Relaxed point defects in ScO (Pmmn)

Each is one defect in a periodic cell, named by the atoms that it adds and removes. Nearby atoms may have rearranged, and its site needn't be the most stable one. Unless it was free, the lattice is the bulk crystal's, which may come from another functional.

One interstitial C atom (CO36Sc36), relaxed in PBEsol with the lattice free:
73
Lattice="-0.0009 0.0285 9.812 10.2795 -0.0009 -0.0008 -0.0004 10.1483 -4.876" pbc="T T T"
Sc 0.853 9.334 -3.483
Sc 7.714 9.334 -3.483
Sc 4.284 9.389 -3.514
O 9.424 6.087 -2.601
O 2.584 6.162 -2.366
O 5.986 6.162 -2.366
O 2.577 9.049 -2.36
O 5.99 9.049 -2.361
O 9.423 8.997 -2.347
Sc 9.424 4.161 -1.536
Sc 2.619 4.31 -1.333
Sc 5.95 4.31 -1.334
Sc 9.423 7.302 -0.884
Sc 2.583 7.611 -0.864
Sc 5.982 7.61 -0.864
O 9.425 2.421 -0.218
O 2.549 2.544 -0.19
O 6.02 2.544 -0.19
C 9.421 5.361 0.093
O 0.88 7.665 0.235
O 7.685 7.665 0.234
O 4.283 7.633 0.287
Sc 0.828 2.5 0.964
Sc 4.285 2.544 0.951
Sc 7.742 2.5 0.964
Sc 0.744 5.841 1.367
Sc 4.283 5.848 1.409
Sc 7.822 5.842 1.367
Sc 0.871 9.398 1.377
Sc 4.283 9.422 1.391
Sc 7.695 9.397 1.376
O 0.848 1.052 2.403
O 4.284 1.083 2.415
O 7.721 1.052 2.402
O 0.857 3.965 2.409
O 4.283 4.001 2.435
O 7.709 3.965 2.408
O 2.584 9.086 2.543
O 5.983 9.086 2.543
O 9.423 9.061 2.498
O 2.571 6.192 2.557
O 5.994 6.192 2.557
O 9.423 6.214 2.743
Sc 9.424 0.687 3.566
Sc 2.574 0.766 3.562
Sc 5.995 0.766 3.562
Sc 2.553 4.334 3.565
Sc 6.014 4.335 3.565
Sc 9.423 4.29 3.582
Sc 2.573 7.625 4.02
Sc 5.993 7.625 4.02
Sc 9.423 7.724 4.064
O 9.423 2.487 4.589
O 2.563 2.541 4.687
O 6.004 2.54 4.687
O 0.866 7.604 5.164
O 4.283 7.644 5.158
O 7.7 7.603 5.164
Sc 0.816 2.517 5.81
Sc 7.751 2.516 5.81
Sc 4.284 2.556 5.802
Sc 0.913 5.794 6.249
Sc 7.654 5.793 6.248
Sc 4.284 5.871 6.276
O 0.892 1.089 7.33
O 4.284 1.131 7.325
O 7.676 1.089 7.33
O 0.993 3.96 7.324
O 4.284 4.003 7.313
O 7.574 3.959 7.323
Sc 9.423 0.772 8.42
Sc 2.574 0.781 8.478
Sc 5.994 0.782 8.477
